Relaxed structures from a DFT study of Ti on Ru's site at the basal ⟨a⟩ edge dislocation in Ru (P63/mmc)

They can include metastable forms and reference structures, such as a clean host or a free molecule. Learned potentials proposed many of the starting structures, and made any amorphous part.

The defect in the dipole's cell (Ru743Ti), relaxed in PBEsol with the first 500 atoms held:
744
Lattice="41.8698 0 0 0.0729 25.5336 2.3305 0 0 9.3219" pbc="T T T"
Ru 9.901 5.577 0.554
Ru 15.733 1.311 0.733
Ru 7.262 1.406 0.698
Ru 10.095 1.443 0.69
Ru 12.938 1.419 0.696
Ru 16.022 5.474 0.738
Ru 13.245 5.621 0.669
Ru 26.88 0.746 0.822
Ru 29.653 0.678 0.839
Ru 24.102 0.865 0.804
Ru 21.319 1.009 0.784
Ru 18.534 1.159 0.763
Ru 26.981 4.971 0.786
Ru 24.264 5.072 0.781
Ru 21.541 5.201 0.775
Ru 18.815 5.339 0.767
Ru 8.628 3.496 1.405
Ru 11.547 3.532 1.365
Ru 31.076 15.544 1.428
Ru 28.512 15.559 1.446
Ru 20.036 3.173 1.536
Ru 17.249 3.324 1.504
Ru 14.428 3.473 1.461
Ru 25.691 7.139 1.548
Ru 28.376 7.061 1.546
Ru 28.44 11.312 1.517
Ru 25.809 11.398 1.529
Ru 23.187 11.537 1.545
Ru 25.926 15.669 1.498
Ru 23.345 15.846 1.531
Ru 28.304 2.821 1.577
Ru 25.554 2.906 1.566
Ru 22.799 3.031 1.552
Ru 23.013 7.254 1.551
Ru 20.35 7.39 1.56
Ru 17.712 7.539 1.58
Ru 15.136 7.723 1.636
Ru 20.576 11.691 1.563
Ru 17.971 11.848 1.583
Ru 15.368 11.998 1.605
Ru 7.533 12.089 1.621
Ru 10.146 12.115 1.636
Ru 12.755 12.094 1.623
Ru 20.738 16.004 1.55
Ru 18.112 16.15 1.561
Ru 4.835 16.262 1.568
Ru 7.493 16.35 1.574
Ru 15.468 16.273 1.569
Ru 10.153 16.38 1.577
Ru 12.812 16.356 1.575
Ru 12.62 7.874 1.74
Ru 10.159 7.818 1.769
Ru 11.422 5.6 2.842
Ru 8.68 5.588 2.918
Ru 28.592 17.646 2.932
Ru 31.086 17.719 2.886
Ru 33.555 17.657 2.933
Ru 8.665 1.425 3.028
Ru 11.523 1.447 3.008
Ru 14.332 1.374 3.049
Ru 28.467 13.443 3.032
Ru 26.085 17.808 3.018
Ru 36.075 17.835 3.034
Ru 25.491 0.802 3.143
Ru 22.711 0.936 3.125
Ru 19.927 1.083 3.104
Ru 17.135 1.235 3.081
Ru 28.34 4.937 3.118
Ru 25.622 5.018 3.114
Ru 22.904 5.135 3.109
Ru 20.179 5.269 3.102
Ru 17.424 5.408 3.087
Ru 14.637 5.551 3.055
Ru 28.409 9.181 3.082
Ru 25.753 9.265 3.088
Ru 23.11 9.389 3.096
Ru 20.483 9.535 3.108
Ru 17.877 9.694 3.126
Ru 25.853 13.541 3.052
Ru 23.251 13.691 3.074
Ru 20.646 13.848 3.094
Ru 18.035 14.002 3.112
Ru 15.413 14.139 3.127
Ru 7.516 14.218 3.138
Ru 12.781 14.225 3.141
Ru 10.149 14.255 3.145
Ru 23.505 17.998 3.076
Ru 38.666 18.003 3.083
Ru 20.871 18.149 3.099
Ru 41.309 18.143 3.099
Ru 2.106 18.274 3.105
Ru 18.208 18.285 3.106
Ru 4.784 18.389 3.108
Ru 15.529 18.399 3.109
Ru 7.47 18.469 3.11
Ru 10.157 18.503 3.111
Ru 12.845 18.476 3.11
Ru 23.964 22.217 3.147
Ru 21.185 22.365 3.122
Ru 1.918 22.499 3.104
Ru 18.419 22.509 3.104
Ru 4.67 22.621 3.091
Ru 15.664 22.633 3.09
Ru 7.418 22.709 3.08
Ru 10.166 22.745 3.076
Ru 12.916 22.717 3.08
Ru 28.269 0.706 3.165
Ru 15.295 9.866 3.158
Ru 7.577 9.971 3.202
Ru 10.145 9.992 3.228
Ru 12.716 9.982 3.209
Ru 26.804 22.048 3.212
Ru 35.439 22.073 3.187
Ru 29.651 22.044 3.258
Ru 32.563 22.01 3.283
Ru 10.095 3.496 3.707
Ru 12.965 3.523 3.729
Ru 15.847 3.402 3.819
Ru 7.219 3.535 3.766
Ru 29.798 15.538 3.765
Ru 32.359 15.541 3.765
Ru 27.219 15.601 3.803
Ru 24.638 15.758 3.849
Ru 6.004 24.78 3.836
Ru 14.339 24.794 3.835
Ru 8.776 24.852 3.818
Ru 11.563 24.857 3.816
Ru 26.929 2.857 3.902
Ru 24.178 2.965 3.89
Ru 21.42 3.101 3.875
Ru 18.645 3.248 3.851
Ru 27.032 7.095 3.877
Ru 24.351 7.192 3.88
Ru 21.679 7.32 3.885
Ru 19.028 7.463 3.896
Ru 16.419 7.627 3.931
Ru 27.124 11.348 3.852
Ru 24.496 11.463 3.868
Ru 21.881 11.614 3.884
Ru 19.273 11.769 3.903
Ru 16.671 11.926 3.925
Ru 14.065 12.057 3.946
Ru 22.046 15.927 3.871
Ru 19.427 16.079 3.886
Ru 3.511 16.205 3.895
Ru 16.792 16.215 3.895
Ru 6.163 16.311 3.901
Ru 14.141 16.321 3.902
Ru 8.823 16.374 3.906
Ru 11.482 16.376 3.906
Ru 25.163 20.055 3.914
Ru 37.018 20.067 3.911
Ru 22.414 20.2 3.89
Ru 39.795 20.197 3.889
Ru 0.649 20.329 3.881
Ru 19.677 20.339 3.882
Ru 3.369 20.455 3.876
Ru 16.955 20.466 3.876
Ru 6.086 20.557 3.871
Ru 8.803 20.618 3.868
Ru 11.521 20.618 3.868
Ru 14.239 20.567 3.871
Ru 25.485 24.225 3.919
Ru 22.684 24.381 3.895
Ru 19.899 24.53 3.872
Ru 17.116 24.674 3.852
Ru 13.884 7.835 4.021
Ru 8.841 12.116 3.961
Ru 11.449 12.112 3.962
Ru 34.244 19.921 3.964
Ru 28.156 19.956 4.011
Ru 28.278 24.123 3.964
Ru 31.118 24.094 3.968
Ru 8.9 7.882 4.086
Ru 11.399 7.853 4.086
Ru 30.942 19.965 4.109
Ru 10.269 5.571 5.209
Ru 29.826 17.681 5.232
Ru 32.326 17.655 5.23
Ru 13.051 5.58 5.301
Ru 27.34 17.704 5.299
Ru 34.816 17.721 5.333
Ru 21.319 1.009 5.445
Ru 18.533 1.158 5.423
Ru 15.732 1.314 5.398
Ru 7.263 1.408 5.362
Ru 10.099 1.441 5.35
Ru 12.938 1.415 5.354
Ru 26.981 4.971 5.446
Ru 24.264 5.072 5.442
Ru 21.542 5.2 5.436
Ru 18.805 5.34 5.428
Ru 16.055 5.485 5.403
Ru 27.08 9.217 5.416
Ru 24.429 9.324 5.422
Ru 21.794 9.461 5.431
Ru 19.177 9.613 5.447
Ru 29.773 13.424 5.356
Ru 27.157 13.481 5.372
Ru 24.552 13.614 5.393
Ru 21.949 13.77 5.415
Ru 19.341 13.926 5.434
Ru 24.804 17.913 5.388
Ru 37.364 17.922 5.394
Ru 22.193 18.076 5.422
Ru 39.986 18.074 5.423
Ru 0.77 18.21 5.434
Ru 19.542 18.219 5.433
Ru 3.444 18.335 5.437
Ru 16.87 18.346 5.438
Ru 6.126 18.435 5.439
Ru 14.188 18.442 5.44
Ru 8.813 18.493 5.441
Ru 11.502 18.498 5.441
Ru 0.54 22.431 5.442
Ru 19.799 22.439 5.442
Ru 3.295 22.563 5.428
Ru 17.041 22.574 5.428
Ru 6.044 22.671 5.416
Ru 8.793 22.734 5.408
Ru 11.54 22.739 5.406
Ru 14.29 22.681 5.415
Ru 26.879 0.745 5.482
Ru 29.655 0.68 5.501
Ru 24.102 0.865 5.465
Ru 16.585 9.782 5.469
Ru 14.003 9.938 5.516
Ru 16.725 14.076 5.45
Ru 6.198 14.183 5.463
Ru 8.833 14.246 5.474
Ru 14.098 14.19 5.466
Ru 11.465 14.251 5.474
Ru 25.371 22.137 5.498
Ru 36.843 22.145 5.501
Ru 22.573 22.291 5.466
Ru 8.864 9.995 5.552
Ru 11.425 9.997 5.553
Ru 28.251 22.013 5.587
Ru 31.119 22.04 5.611
Ru 33.997 21.997 5.553
Ru 8.654 3.524 6.037
Ru 11.563 3.492 6.06
Ru 14.411 3.491 6.104
Ru 31.078 15.544 6.089
Ru 28.507 15.555 6.109
Ru 10.173 24.868 6.145
Ru 28.303 2.821 6.237
Ru 25.555 2.905 6.227
Ru 22.8 3.03 6.213
Ru 20.034 3.174 6.195
Ru 17.253 3.323 6.17
Ru 25.691 7.139 6.209
Ru 28.375 7.061 6.207
Ru 23.013 7.254 6.212
Ru 20.35 7.39 6.219
Ru 17.717 7.541 6.242
Ru 28.44 11.312 6.177
Ru 25.809 11.4 6.19
Ru 23.187 11.538 6.206
Ru 20.576 11.691 6.224
Ru 17.971 11.849 6.244
Ru 25.928 15.674 6.16
Ru 23.345 15.846 6.192
Ru 20.739 16.005 6.21
Ru 18.112 16.15 6.222
Ru 4.835 16.262 6.229
Ru 7.493 16.349 6.235
Ru 15.468 16.273 6.23
Ru 10.152 16.38 6.238
Ru 12.812 16.356 6.235
Ru 23.795 20.131 6.23
Ru 38.414 20.13 6.224
Ru 21.04 20.27 6.215
Ru 41.158 20.264 6.215
Ru 2.01 20.394 6.209
Ru 18.316 20.404 6.209
Ru 4.727 20.509 6.204
Ru 15.597 20.52 6.204
Ru 7.445 20.594 6.2
Ru 10.162 20.626 6.198
Ru 12.879 20.6 6.2
Ru 24.083 24.305 6.236
Ru 21.291 24.456 6.213
Ru 18.507 24.604 6.193
Ru 4.617 24.726 6.174
Ru 15.727 24.736 6.174
Ru 7.388 24.823 6.159
Ru 12.949 24.831 6.153
Ru 15.139 7.734 6.302
Ru 15.369 11.998 6.266
Ru 7.533 12.088 6.28
Ru 10.145 12.115 6.297
Ru 12.755 12.094 6.286
Ru 26.579 19.988 6.261
Ru 35.618 19.996 6.271
Ru 29.694 24.09 6.309
Ru 32.552 24.109 6.29
Ru 26.886 24.164 6.268
Ru 10.139 7.82 6.431
Ru 12.633 7.89 6.387
Ru 32.526 19.946 6.404
Ru 29.79 19.934 6.478
Ru 8.727 5.606 7.514
Ru 31.066 17.72 7.548
Ru 11.46 5.591 7.553
Ru 33.562 17.645 7.607
Ru 28.604 17.662 7.579
Ru 17.135 1.237 7.741
Ru 8.673 1.441 7.674
Ru 11.529 1.432 7.689
Ru 14.325 1.382 7.705
Ru 14.614 5.551 7.693
Ru 28.409 9.181 7.743
Ru 25.753 9.266 7.749
Ru 28.466 13.443 7.695
Ru 25.854 13.541 7.713
Ru 23.251 13.691 7.735
Ru 26.087 17.817 7.684
Ru 36.074 17.832 7.694
Ru 23.509 18.001 7.739
Ru 38.669 18.001 7.742
Ru 7.418 22.709 7.742
Ru 10.167 22.744 7.737
Ru 12.915 22.716 7.74
Ru 28.265 0.705 7.822
Ru 25.493 0.8 7.807
Ru 22.712 0.935 7.785
Ru 19.926 1.083 7.765
Ru 28.34 4.937 7.779
Ru 25.622 5.018 7.775
Ru 22.904 5.135 7.77
Ru 20.178 5.269 7.763
Ru 17.427 5.41 7.752
Ru 23.109 9.389 7.757
Ru 20.483 9.535 7.768
Ru 17.878 9.694 7.788
Ru 15.296 9.871 7.82
Ru 20.646 13.849 7.755
Ru 18.035 14.002 7.772
Ru 15.413 14.14 7.789
Ru 7.516 14.219 7.8
Ru 12.781 14.225 7.801
Ru 10.149 14.255 7.806
Ru 20.871 18.149 7.758
Ru 41.309 18.143 7.761
Ru 2.105 18.275 7.767
Ru 18.207 18.285 7.767
Ru 4.785 18.389 7.769
Ru 15.53 18.399 7.77
Ru 7.469 18.47 7.771
Ru 10.158 18.503 7.772
Ru 12.845 18.476 7.771
Ru 23.968 22.215 7.813
Ru 21.182 22.366 7.782
Ru 1.919 22.499 7.765
Ru 18.419 22.508 7.765
Ru 4.671 22.622 7.751
Ru 15.664 22.633 7.752
Ru 7.572 9.978 7.861
Ru 10.147 9.992 7.889
Ru 12.711 9.979 7.872
Ru 32.588 22.04 7.914
Ru 26.789 22.065 7.855
Ru 35.429 22.061 7.863
Ru 29.669 22.006 7.952
Ru 7.233 3.523 8.403
Ru 10.09 3.501 8.373
Ru 12.978 3.547 8.415
Ru 29.799 15.545 8.422
Ru 32.359 15.534 8.429
Ru 21.419 3.101 8.536
Ru 18.647 3.249 8.515
Ru 15.836 3.402 8.469
Ru 27.032 7.094 8.539
Ru 24.351 7.193 8.541
Ru 21.679 7.32 8.545
Ru 27.124 11.346 8.514
Ru 24.496 11.464 8.529
Ru 21.881 11.613 8.545
Ru 27.218 15.601 8.463
Ru 24.641 15.761 8.508
Ru 22.045 15.927 8.533
Ru 19.428 16.078 8.547
Ru 39.789 20.197 8.549
Ru 0.649 20.33 8.542
Ru 19.678 20.338 8.543
Ru 3.37 20.455 8.537
Ru 16.956 20.466 8.537
Ru 6.086 20.557 8.532
Ru 8.803 20.615 8.529
Ru 11.521 20.622 8.529
Ru 14.238 20.566 8.532
Ru 19.899 24.531 8.533
Ru 17.116 24.675 8.513
Ru 6.003 24.781 8.498
Ru 8.778 24.85 8.479
Ru 14.338 24.793 8.495
Ru 11.565 24.858 8.479
Ru 26.929 2.857 8.563
Ru 24.178 2.964 8.551
Ru 19.03 7.463 8.559
Ru 16.42 7.631 8.595
Ru 19.273 11.769 8.564
Ru 16.671 11.928 8.587
Ru 8.841 12.112 8.62
Ru 11.449 12.118 8.625
Ru 14.064 12.053 8.607
Ru 3.511 16.204 8.556
Ru 16.792 16.216 8.557
Ru 6.163 16.312 8.562
Ru 14.141 16.32 8.564
Ru 8.823 16.373 8.567
Ru 11.483 16.377 8.567
Ru 27.972 19.916 8.646
Ru 34.109 19.956 8.64
Ru 25.195 20.064 8.578
Ru 37.046 20.061 8.569
Ru 22.405 20.2 8.551
Ru 28.279 24.119 8.621
Ru 31.122 24.092 8.628
Ru 25.484 24.228 8.584
Ru 22.684 24.38 8.554
Ru 13.888 7.837 8.66
Ru 8.905 7.877 8.739
Ru 11.405 7.865 8.753
Ru 31.312 19.96 8.766
Ru 29.821 17.669 9.887
Ru 32.321 17.66 9.899
Ru 29.773 13.418 10.015
Ru 27.158 13.485 10.033
Ru 27.336 17.702 9.981
Ru 34.813 17.72 9.978
Ru 24.803 17.91 10.046
Ru 27.08 9.218 10.076
Ru 24.429 9.323 10.083
Ru 21.794 9.461 10.093
Ru 19.177 9.613 10.107
Ru 16.581 9.779 10.133
Ru 24.551 13.611 10.053
Ru 21.949 13.771 10.076
Ru 19.341 13.926 10.095
Ru 16.725 14.075 10.112
Ru 6.198 14.181 10.124
Ru 8.833 14.248 10.134
Ru 11.465 14.249 10.136
Ru 14.098 14.192 10.126
Ru 37.364 17.924 10.055
Ru 22.192 18.076 10.081
Ru 39.985 18.074 10.086
Ru 0.77 18.21 10.094
Ru 19.542 18.219 10.095
Ru 3.444 18.335 10.098
Ru 16.87 18.346 10.099
Ru 6.126 18.434 10.101
Ru 14.188 18.444 10.101
Ru 8.813 18.495 10.102
Ru 11.502 18.497 10.102
Ru 22.571 22.291 10.124
Ru 0.54 22.431 10.102
Ru 19.8 22.439 10.104
Ru 3.295 22.563 10.089
Ru 17.041 22.575 10.089
Ru 6.044 22.671 10.077
Ru 8.793 22.735 10.068
Ru 11.541 22.739 10.069
Ru 14.289 22.68 10.076
Ru 14.004 9.938 10.177
Ru 8.863 10.001 10.21
Ru 11.424 9.991 10.218
Ru 28.238 21.991 10.223
Ru 33.982 22.011 10.238
Ru 25.381 22.137 10.17
Ru 36.852 22.145 10.153
Ru 31.124 22.035 10.268
Ru 4.617 24.724 10.837
Ru 15.725 24.739 10.833
Ru 7.392 24.823 10.816
Ru 12.953 24.833 10.817
Ru 10.167 24.869 10.807
Ru 26.602 19.988 10.945
Ru 35.639 19.993 10.914
Ru 23.791 20.129 10.887
Ru 38.411 20.131 10.888
Ru 21.041 20.27 10.877
Ru 41.159 20.264 10.876
Ru 2.01 20.394 10.87
Ru 18.316 20.404 10.87
Ru 4.728 20.509 10.865
Ru 15.597 20.52 10.865
Ru 7.445 20.593 10.861
Ru 10.162 20.626 10.859
Ru 12.88 20.6 10.861
Ru 26.892 24.157 10.934
Ru 24.082 24.303 10.898
Ru 21.292 24.456 10.874
Ru 18.506 24.604 10.854
Ru 29.687 24.105 10.951
Ru 32.544 24.093 10.967
Ru 29.75 19.946 11.086
Ru 32.478 19.928 11.131
Ru 4.472 1.298 0.74
Ru 4.175 5.47 0.749
Ru 7.105 5.578 0.68
Ru 32.44 0.684 0.838
Ru 35.214 0.75 0.82
Ru 37.988 0.865 0.805
Ru 40.769 1.005 0.786
Ru 1.678 1.148 0.763
Ru 29.698 4.914 0.788
Ru 32.414 4.919 0.788
Ru 35.132 4.975 0.785
Ru 37.847 5.073 0.782
Ru 40.573 5.198 0.777
Ru 1.433 5.335 0.767
Ru 0.194 3.168 1.537
Ru 2.965 3.311 1.514
Ru 5.79 3.47 1.456
Ru 31.061 7.032 1.546
Ru 33.746 7.064 1.547
Ru 31.072 11.28 1.512
Ru 33.705 11.315 1.518
Ru 36.337 11.407 1.53
Ru 38.962 11.543 1.546
Ru 33.65 15.555 1.456
Ru 36.23 15.685 1.505
Ru 38.817 15.851 1.535
Ru 31.05 2.791 1.581
Ru 33.8 2.824 1.576
Ru 36.545 2.908 1.566
Ru 39.3 3.033 1.553
Ru 36.435 7.144 1.55
Ru 39.115 7.257 1.55
Ru 41.782 7.388 1.558
Ru 2.557 7.53 1.576
Ru 5.151 7.699 1.623
Ru 41.579 11.689 1.561
Ru 2.317 11.838 1.581
Ru 4.921 11.984 1.603
Ru 41.43 15.999 1.55
Ru 2.19 16.139 1.561
Ru 7.663 7.888 1.708
Ru 5.6 5.536 3.047
Ru 31.077 13.42 3.021
Ru 33.689 13.446 3.037
Ru 36.599 0.802 3.143
Ru 39.378 0.937 3.124
Ru 0.289 1.075 3.104
Ru 3.072 1.222 3.083
Ru 5.876 1.365 3.051
Ru 31.057 4.909 3.119
Ru 33.775 4.939 3.117
Ru 36.49 5.019 3.115
Ru 39.209 5.142 3.115
Ru 0.065 5.264 3.104
Ru 2.804 5.401 3.094
Ru 31.068 9.157 3.079
Ru 33.729 9.186 3.083
Ru 36.385 9.274 3.089
Ru 39.031 9.386 3.102
Ru 41.663 9.536 3.107
Ru 2.404 9.683 3.123
Ru 36.3 13.552 3.053
Ru 38.905 13.691 3.079
Ru 41.515 13.848 3.094
Ru 2.26 13.991 3.111
Ru 4.883 14.128 3.126
Ru 38.25 22.216 3.148
Ru 41.029 22.361 3.12
Ru 31.045 0.667 3.172
Ru 33.829 0.71 3.159
Ru 4.992 9.85 3.151
Ru 4.374 3.386 3.818
Ru 29.757 11.286 3.844
Ru 32.389 11.29 3.844
Ru 34.942 15.609 3.812
Ru 29.678 2.797 3.911
Ru 32.426 2.8 3.91
Ru 35.173 2.86 3.902
Ru 37.927 2.959 3.884
Ru 40.676 3.091 3.87
Ru 1.575 3.239 3.858
Ru 29.719 7.038 3.876
Ru 32.405 7.041 3.876
Ru 35.096 7.098 3.876
Ru 37.775 7.197 3.866
Ru 40.451 7.321 3.87
Ru 1.234 7.457 3.892
Ru 3.859 7.609 3.922
Ru 35.024 11.351 3.855
Ru 37.655 11.481 3.863
Ru 40.27 11.622 3.879
Ru 1.012 11.763 3.901
Ru 3.618 11.914 3.923
Ru 6.225 12.043 3.942
Ru 37.52 15.773 3.852
Ru 40.12 15.928 3.873
Ru 0.873 16.072 3.887
Ru 36.746 24.235 3.92
Ru 39.541 24.379 3.893
Ru 0.451 24.523 3.874
Ru 3.229 24.662 3.855
Ru 6.408 7.81 3.983
Ru 33.953 24.124 3.957
Ru 40.768 1.008 5.446
Ru 1.681 1.148 5.425
Ru 4.472 1.295 5.398
Ru 32.413 4.916 5.449
Ru 35.131 4.973 5.446
Ru 37.845 5.058 5.439
Ru 40.577 5.184 5.435
Ru 1.427 5.332 5.428
Ru 4.205 5.465 5.407
Ru 6.974 5.612 5.357
Ru 29.739 9.16 5.412
Ru 32.396 9.161 5.411
Ru 35.056 9.224 5.415
Ru 37.707 9.347 5.421
Ru 40.354 9.483 5.427
Ru 1.103 9.607 5.443
Ru 32.38 13.419 5.356
Ru 34.995 13.493 5.375
Ru 37.604 13.618 5.397
Ru 40.21 13.772 5.417
Ru 0.953 13.921 5.434
Ru 3.57 14.062 5.449
Ru 32.442 0.681 5.499
Ru 35.211 0.749 5.481
Ru 37.989 0.869 5.464
Ru 29.699 4.918 5.45
Ru 3.705 9.762 5.466
Ru 6.28 9.925 5.505
Ru 39.644 22.29 5.46
Ru 5.779 3.459 6.131
Ru 33.645 15.562 6.115
Ru 31.052 2.791 6.241
Ru 33.797 2.823 6.239
Ru 36.543 2.901 6.232
Ru 39.3 3.046 6.215
Ru 0.196 3.161 6.204
Ru 2.971 3.312 6.171
Ru 31.066 7.032 6.207
Ru 33.748 7.065 6.206
Ru 36.422 7.142 6.216
Ti 39.114 7.255 6.213
Ru 41.794 7.388 6.226
Ru 2.558 7.528 6.233
Ru 31.072 11.28 6.172
Ru 33.704 11.317 6.179
Ru 36.334 11.414 6.196
Ru 38.962 11.524 6.206
Ru 41.581 11.697 6.227
Ru 2.318 11.839 6.242
Ru 36.231 15.684 6.167
Ru 38.818 15.841 6.194
Ru 41.43 16.001 6.213
Ru 2.19 16.139 6.222
Ru 38.147 24.306 6.235
Ru 40.93 24.451 6.213
Ru 1.841 24.593 6.195
Ru 5.146 7.697 6.28
Ru 4.921 11.984 6.263
Ru 35.34 24.164 6.268
Ru 7.671 7.876 6.383
Ru 3.074 1.222 7.745
Ru 5.872 1.363 7.714
Ru 5.578 5.54 7.726
Ru 31.068 9.156 7.74
Ru 33.728 9.184 7.744
Ru 36.391 9.266 7.747
Ru 31.076 13.42 7.682
Ru 33.688 13.445 7.696
Ru 36.302 13.545 7.716
Ru 38.905 13.695 7.737
Ru 31.05 0.666 7.833
Ru 33.825 0.71 7.824
Ru 36.601 0.809 7.802
Ru 39.379 0.938 7.786
Ru 0.287 1.079 7.765
Ru 31.058 4.909 7.78
Ru 33.774 4.941 7.779
Ru 36.497 5.027 7.772
Ru 39.211 5.121 7.777
Ru 0.055 5.272 7.762
Ru 2.808 5.401 7.753
Ru 39.029 9.413 7.763
Ru 41.657 9.526 7.765
Ru 2.404 9.683 7.784
Ru 4.991 9.847 7.812
Ru 41.513 13.841 7.756
Ru 2.259 13.991 7.772
Ru 4.883 14.127 7.787
Ru 38.255 22.219 7.805
Ru 41.027 22.359 7.782
Ru 40.687 3.092 8.538
Ru 1.576 3.242 8.516
Ru 4.367 3.387 8.487
Ru 29.719 7.039 8.537
Ru 32.405 7.04 8.538
Ru 35.095 7.1 8.541
Ru 37.763 7.196 8.547
Ru 29.756 11.287 8.504
Ru 32.388 11.287 8.505
Ru 35.023 11.351 8.515
Ru 37.647 11.478 8.531
Ru 40.276 11.624 8.545
Ru 34.94 15.609 8.472
Ru 37.521 15.77 8.513
Ru 40.121 15.928 8.534
Ru 0.873 16.07 8.548
Ru 0.45 24.522 8.535
Ru 3.23 24.663 8.516
Ru 29.678 2.797 8.57
Ru 32.424 2.8 8.571
Ru 35.175 2.863 8.562
Ru 37.915 2.96 8.551
Ru 40.463 7.323 8.554
Ru 1.237 7.458 8.556
Ru 3.86 7.607 8.585
Ru 1.013 11.761 8.563
Ru 3.618 11.912 8.582
Ru 6.224 12.047 8.604
Ru 33.955 24.127 8.621
Ru 36.746 24.231 8.579
Ru 39.541 24.388 8.555
Ru 6.411 7.811 8.659
Ru 32.38 13.423 10.019
Ru 34.997 13.486 10.036
Ru 29.738 9.16 10.072
Ru 32.397 9.162 10.072
Ru 35.056 9.222 10.077
Ru 37.71 9.331 10.084
Ru 40.349 9.465 10.093
Ru 1.103 9.606 10.104
Ru 3.702 9.763 10.126
Ru 37.604 13.623 10.059
Ru 40.21 13.773 10.08
Ru 0.952 13.919 10.095
Ru 3.57 14.062 10.11
Ru 39.642 22.289 10.123
Ru 6.283 9.923 10.167
Ru 35.345 24.168 10.926
Ru 38.144 24.307 10.896
Ru 40.932 24.451 10.874
Ru 1.84 24.594 10.855
